Relaxed structures from a DFT study of the reaction Si-N + H2O → Si-OH + H-N of one molecule with one Si-N bond in amorphous Si4O5N2

They can include metastable forms, forms that only their symmetry keeps from distorting, and reference structures, such as a clean host or a free molecule. Many lattices were held, and may come from another functional. Learned potentials proposed many of the starting structures, and made any amorphous part.

A cell of the film with the gas or its products, at a minimum along the reaction's path (2 H, 20 N, 51 O and 40 Si atoms), relaxed in r2SCAN+rVV10:
113
Lattice="11.5754 -0.0399 0.2041 -0.0436 11.2367 -0.0769 0.205 -0.0752 11.602" pbc="T T T"
N 2.451 0.179 0.083
N 1.221 5.182 0.328
Si 11.499 6.266 0.299
O 3.2 8.775 0.309
O 4.848 6.038 0.389
O 0.683 7.745 0.472
O 8.98 8.018 0.486
O 8.972 1.262 0.579
Si 10.421 0.533 0.767
O 6.325 1.015 1.039
Si 2.001 8.304 1.278
O 6.096 8.78 1.423
N 10.33 6.001 1.6
Si 2.455 0.105 1.816
Si 1.874 5.425 1.949
Si 4.203 6.028 1.886
Si 9.506 7.502 1.937
N 2.716 6.926 2.029
O 11.161 3.149 2.075
N 1.53 9.821 2.055
O 3.995 11.099 2.069
N 3.311 4.494 2.226
Si 5.343 0.832 2.327
N 11.018 0.385 2.374
N 1.953 1.663 2.494
O 10.521 8.716 2.463
Si 10.745 4.665 2.639
Si 0.228 1.903 2.728
Si 6.465 7.866 2.713
O 4.7 2.255 2.774
O 5.41 6.615 2.804
Si 11.489 9.993 2.792
N 8.136 7.352 2.946
Si 3.222 2.912 3.002
N 0.657 5.308 3.149
O 6.225 0.131 3.467
O 9.684 4.312 3.845
N 6.532 8.757 4.206
O 11.594 10.107 4.408
Si 8.082 8.044 4.533
N 11.46 2.356 4.567
N 2.778 3.099 4.655
O 9.121 9.259 4.664
Si 6.262 10.366 4.654
O 8.699 1.993 4.834
Si 0.587 5.852 4.773
Si 9.896 3.095 4.914
Si 1.161 3.024 5.315
O 10.666 6.511 5.326
Si 10.354 9.967 5.408
N 1.397 7.141 5.555
O 4.977 10.455 5.629
O 7.406 11.037 5.602
O 0.731 4.544 5.72
O 8.147 7.018 5.775
Si 8.573 0.875 6.03
O 10.017 0.148 6.087
O 4.596 1.731 6.166
Si 3.354 2.745 6.249
Si 11.375 7.516 6.423
O 9.849 3.595 6.47
O 10.731 8.97 6.594
N 1.736 2.307 6.771
Si 4.85 0.315 6.88
Si 1.915 7.237 7.19
O 2.648 8.661 7.236
O 3.839 3.889 7.294
Si 8.032 6.691 7.347
N 8.45 1.573 7.586
O 7.235 5.3 7.593
O 3.488 11.109 7.604
O 2.842 6.137 7.844
N 0.309 7.292 7.841
Si 9.588 2.837 7.895
O 7.135 7.886 7.935
O 6.045 0.419 7.972
O 9.423 6.609 8.174
Si 3.463 9.613 8.192
Si 1.062 2.471 8.341
O 4.986 9.109 8.387
O 11.004 2.349 8.477
O 6.358 2.962 8.49
Si 3.038 4.672 8.466
Si 7.059 1.499 8.588
Si 7.238 4.269 8.841
O 8.817 3.792 8.993
Si 5.92 7.954 8.972
N 1.591 3.938 9.074
Si 10.589 7.265 9.147
O 5.057 6.627 9.232
O 1.626 1.243 9.275
O 2.81 9.667 9.643
O 9.872 8.648 9.694
N 3.714 4.667 10.057
O 7.427 1.274 10.152
O 6.606 4.86 10.209
Si 5.116 5.525 10.44
O 11.043 6.41 10.445
O 6.557 8.129 10.448
H 9.95 3.944 10.467
Si 2.201 4.126 10.724
Si 1.722 1.275 10.89
Si 3.538 10.038 11.027
Si 9.352 9.233 11.125
O 5.163 10.25 11.05
O 10.628 3.935 11.161
N 7.894 10.168 11.317
O 2.375 2.669 11.389
H 10.752 3.017 11.436
O 11.728 1.297 11.547
Si 6.426 9.311 11.521
Si 7.754 0.625 11.6
O 10.53 10.212 11.656

A cell of the film after the reaction (2 H, 20 N, 51 O and 40 Si atoms), relaxed in r2SCAN+rVV10:
113
Lattice="11.5754 -0.0399 0.2041 -0.0436 11.2367 -0.0769 0.205 -0.0752 11.602" pbc="T T T"
N 2.423 0.102 0.071
O 3.093 8.662 0.208
N 1.216 4.931 0.424
O 4.857 5.988 0.389
O 8.947 8.033 0.448
O 0.646 7.435 0.457
O 8.941 1.283 0.583
H 0.671 4.061 0.632
Si 10.4 0.571 0.746
O 6.275 1.001 1.039
Si 1.896 8.177 1.186
O 6.037 8.747 1.395
N 10.222 5.93 1.623
Si 2.421 0.027 1.798
Si 4.203 5.985 1.883
Si 9.476 7.48 1.888
N 2.712 6.875 1.997
N 1.472 9.732 1.98
O 11.149 3.155 2.114
Si 1.877 5.401 2.052
O 3.961 11.044 2.08
Si 5.307 0.786 2.328
N 3.311 4.461 2.283
N 10.984 0.369 2.361
O 10.5 8.676 2.42
N 1.925 1.612 2.478
Si 0.202 1.866 2.738
Si 10.665 4.66 2.701
Si 6.427 7.859 2.695
Si 11.453 9.959 2.744
O 4.671 2.207 2.778
O 5.392 6.592 2.805
N 8.098 7.367 2.903
Si 3.2 2.856 3.006
N 0.608 5.299 3.179
O 6.212 0.119 3.47
O 9.637 4.273 3.907
N 6.49 8.754 4.188
O 11.573 10.09 4.364
Si 8.056 8.066 4.48
N 11.438 2.317 4.582
N 2.75 3.044 4.648
O 9.081 9.298 4.577
Si 6.243 10.359 4.66
Si 0.559 5.812 4.815
O 8.665 1.969 4.878
Si 9.876 3.049 4.956
Si 1.146 2.974 5.326
O 10.631 6.431 5.378
Si 10.323 9.96 5.352
N 1.355 7.124 5.558
O 4.958 10.473 5.633
O 7.385 11.015 5.629
O 0.747 4.501 5.743
O 8.132 7.042 5.719
O 10.007 0.126 6.083
Si 8.558 0.845 6.07
O 4.618 1.763 6.18
Si 3.351 2.746 6.238
Si 11.327 7.494 6.425
O 9.867 3.552 6.505
O 10.645 8.933 6.523
N 1.749 2.27 6.777
Si 4.853 0.337 6.884
O 3.82 3.953 7.223
Si 1.888 7.289 7.182
O 2.674 8.686 7.154
Si 8.021 6.73 7.292
N 8.463 1.545 7.631
O 7.275 5.318 7.573
O 3.483 11.141 7.599
N 0.297 7.397 7.844
Si 9.603 2.813 7.939
O 2.789 6.184 7.877
O 7.09 7.904 7.869
O 6.037 0.441 7.985
O 9.427 6.719 8.088
Si 3.45 9.633 8.152
Si 1.077 2.425 8.344
Si 3.042 4.704 8.426
O 4.969 9.136 8.383
O 11.025 2.332 8.508
O 6.382 2.993 8.475
Si 7.053 1.516 8.608
Si 7.28 4.292 8.826
Si 5.914 7.979 8.944
O 8.845 3.803 9.009
N 1.653 3.888 9.06
Si 10.536 7.417 9.104
O 5.054 6.651 9.226
O 1.621 1.188 9.269
O 9.762 8.783 9.619
O 2.756 9.652 9.584
N 3.756 4.683 10.019
O 7.38 1.301 10.178
O 6.643 4.898 10.186
Si 5.153 5.546 10.424
O 10.922 6.641 10.43
O 6.582 8.145 10.408
H 10.192 4.338 10.589
Si 2.323 4.025 10.665
Si 1.72 1.212 10.882
Si 3.476 9.955 10.989
O 5.097 10.186 11.045
Si 9.309 9.269 11.109
O 10.968 4.342 11.164
O 2.483 2.58 11.339
N 7.848 10.187 11.338
Si 6.397 9.302 11.507
Si 7.722 0.64 11.617
O 11.754 1.312 11.57
O 10.495 10.244 11.637
Si 11.471 5.872 11.758

A cell of the film with the gas or its products, at a minimum along the reaction's path (2 H, 20 N, 51 O and 40 Si atoms), relaxed in r2SCAN+rVV10:
113
Lattice="11.6314 -0.2561 0.1706 -0.2457 10.8403 -0.216 0.1691 -0.2202 11.2723" pbc="T T T"
O 3.524 6.311 0.093
O 2.47 10.657 0.089
Si 8.289 3.361 0.167
O 6.782 9.91 0.159
N 11.161 9.117 0.463
N 8.292 8.088 0.646
O 5.278 1.107 0.844
O 7.894 4.803 0.829
O 1.913 8.071 0.81
O 10.562 0.745 0.986
O 5.386 4.939 1.017
N 2.625 2.031 1.31
Si 9.796 8.473 1.342
O 8.894 2.522 1.413
Si 2.968 7.022 1.45
Si 0.579 8.693 1.491
Si 7.558 9.467 1.561
O 0.068 3.05 1.827
Si 4.076 1.409 1.935
Si 6.729 5.038 1.912
Si 10.306 1.929 2.021
N 10.831 7.44 2.236
O 4.229 7.548 2.375
N 9.033 9.689 2.372
Si 1.527 2.617 2.468
O 2.081 6.198 2.498
O 6.663 6.497 2.599
O 6.395 9.746 2.637
O 4.563 2.654 2.85
N 1.095 9.521 2.858
O 3.787 0.174 2.997
O 6.818 3.936 3.086
O 1.971 3.851 3.429
Si 5.322 6.936 3.413
N 1.371 1.341 3.603
N 10.151 1.367 3.618
Si 2.345 -0.076 3.705
O 6.647 1.406 3.678
Si 5.873 2.807 3.746
O 11.434 5.185 3.696
Si 1.427 5.325 3.68
Si 10.668 6.624 3.723
Si 9.592 -0.247 3.997
Si 6.706 -0.125 4.144
O 4.692 5.645 4.216
O 9.128 6.386 4.22
Si 0.347 9.396 4.426
Si 11.539 1.089 4.644
O 5.928 7.906 4.55
N -0.102 7.803 4.749
N 10.732 10.29 4.764
N 7.941 10.553 4.77
O 5.232 10.339 4.897
N 1.815 10.104 5.142
O 1.736 5.879 5.199
N 5.457 3.245 5.359
Si 5.401 4.981 5.533
O 6.888 5.603 5.556
Si 8.473 5.81 5.598
Si 5.287 8.893 5.63
O 0.116 2.279 5.764
O 9.124 4.358 5.879
O 3.8 8.405 5.889
Si 0.787 6.97 5.956
O 9.11 1.865 6.41
Si 2.536 9.254 6.444
Si 8.204 0.549 6.484
O 6.746 1.207 6.702
Si 5.453 2.163 6.698
O 4.643 5.378 6.907
O 8.803 6.783 6.854
O 1.524 8.072 6.879
O 4.262 1.083 7.019
O 6.089 9.003 7.013
Si 9.101 3.324 7.107
O 11.339 6.072 7.131
Si 11.567 1.957 7.541
N 8.325 10.412 7.632
Si 10.094 6.865 7.837
O 11.144 0.396 7.883
O 3.054 9.923 7.868
O 1.347 2.622 8.041
N 10.511 3.247 8.016
O 10.348 8.473 8.024
N 5.353 3.067 8.118
O 7.901 3.754 8.147
Si 9.911 10.06 8.238
Si 4.515 4.566 8.312
Si 6.891 9.682 8.251
Si 4.358 0.267 8.435
O 2.968 4.594 8.712
Si 6.622 3.559 9.148
O 9.913 5.84 9.121
N 5.974 -0.061 9.18
Si 1.723 3.684 9.222
O 7.407 8.447 9.189
Si 10.561 4.327 9.352
O 0.49 4.68 9.596
N 5.629 4.958 9.582
O 9.938 10.216 9.846
N 4.002 1.04 9.978
O 1.008 0.577 10.352
H 3.97 0.104 10.505
Si 5.823 1.113 10.537
N 7.03 2.467 10.475
O 2.123 2.828 10.484
O 9.664 3.555 10.465
Si 7.246 8.177 10.766
H 2.368 9.646 10.872
Si 2.398 1.258 10.977
Si 5.243 5.729 11.045
O 6.049 7.14 11.049
Si 11.365 -0.439 11.165

A cell of the film after the reaction (2 H, 20 N, 51 O and 40 Si atoms), relaxed in r2SCAN+rVV10:
113
Lattice="11.6314 -0.2561 0.1706 -0.2457 10.8403 -0.216 0.1691 -0.2202 11.2723" pbc="T T T"
H 2.455 9.885 -0.149
O 3.49 6.333 0.103
Si 8.28 3.35 0.16
O 6.78 9.92 0.189
N 11.127 9.058 0.474
N 8.257 8.069 0.678
O 5.304 1.15 0.848
O 1.94 8.173 0.829
O 7.877 4.774 0.86
O 10.644 0.724 0.985
O 5.356 4.946 1.002
N 2.583 1.905 1.287
O 8.901 2.47 1.371
Si 9.765 8.443 1.362
Si 2.951 7.064 1.457
Si 0.54 8.662 1.514
Si 7.544 9.462 1.589
O 0.059 3.054 1.834
Si 4.051 1.319 1.901
Si 6.69 5.022 1.914
Si 10.316 1.907 2.001
N 10.803 7.403 2.249
Si 1.525 2.599 2.436
O 4.213 7.555 2.39
N 9.024 9.678 2.392
O 2.014 6.266 2.486
O 6.635 6.475 2.618
O 6.384 9.728 2.67
O 3.75 0.069 2.948
O 4.481 2.559 2.868
N 1.031 9.535 2.862
O 6.731 3.904 3.07
O 1.991 3.879 3.339
Si 5.3 6.933 3.43
N 1.379 1.357 3.62
N 10.145 1.36 3.606
Si 2.317 -0.09 3.711
O 6.618 1.396 3.693
Si 5.798 2.772 3.739
O 11.412 5.167 3.715
Si 1.41 5.329 3.657
Si 10.64 6.603 3.743
Si 9.579 -0.243 4.011
Si 6.693 -0.13 4.168
O 4.654 5.638 4.211
O 9.096 6.375 4.232
Si 0.313 9.399 4.442
Si 11.531 1.099 4.641
O 5.885 7.893 4.585
N 10.713 10.306 4.788
N 7.93 10.559 4.792
N 11.502 7.545 4.924
O 5.213 10.338 4.916
N 1.792 10.096 5.146
O 1.723 5.882 5.181
N 5.391 3.232 5.348
Si 5.354 4.968 5.528
O 6.851 5.574 5.57
Si 8.438 5.794 5.607
Si 5.262 8.899 5.663
O 0.093 2.296 5.759
O 9.103 4.346 5.87
Si 0.774 6.971 5.952
O 3.777 8.435 5.958
O 9.1 1.864 6.439
Si 8.187 0.552 6.51
Si 2.5 9.281 6.484
O 6.733 1.218 6.714
Si 5.433 2.164 6.697
O 4.572 5.406 6.886
O 8.773 6.764 6.864
O 1.496 8.077 6.886
O 6.078 9.012 7.037
O 4.263 1.085 7.065
Si 9.097 3.333 7.115
O 11.32 6.072 7.122
Si 11.548 1.964 7.535
N 8.288 10.431 7.679
Si 10.076 6.869 7.832
O 11.118 0.407 7.888
O 2.976 9.981 7.91
O 1.336 2.621 8.026
N 10.509 3.262 8.02
O 10.314 8.48 8.007
N 5.389 3.142 8.066
O 7.921 3.8 8.164
Si 4.513 4.606 8.299
Si 6.852 9.687 8.292
Si 9.89 10.068 8.252
Si 4.319 0.279 8.505
O 2.991 4.499 8.787
Si 6.631 3.597 9.142
O 9.916 5.859 9.129
N 5.906 -0.082 9.238
O 7.385 8.451 9.217
Si 1.684 3.64 9.253
H 4.002 2.388 9.429
Si 10.555 4.343 9.357
O 0.487 4.687 9.6
N 5.616 4.994 9.578
N 4.059 1.459 9.841
O 9.961 10.21 9.858
O 1.128 0.366 10.396
Si 5.789 1.138 10.54
N 7.023 2.485 10.455
O 1.976 2.717 10.498
O 9.655 3.581 10.473
Si 7.22 8.186 10.795
Si 2.509 1.151 10.92
Si 5.212 5.752 11.046
Si 11.156 10.343 10.955
O 3.111 10.483 10.957
O 6.009 7.163 11.073
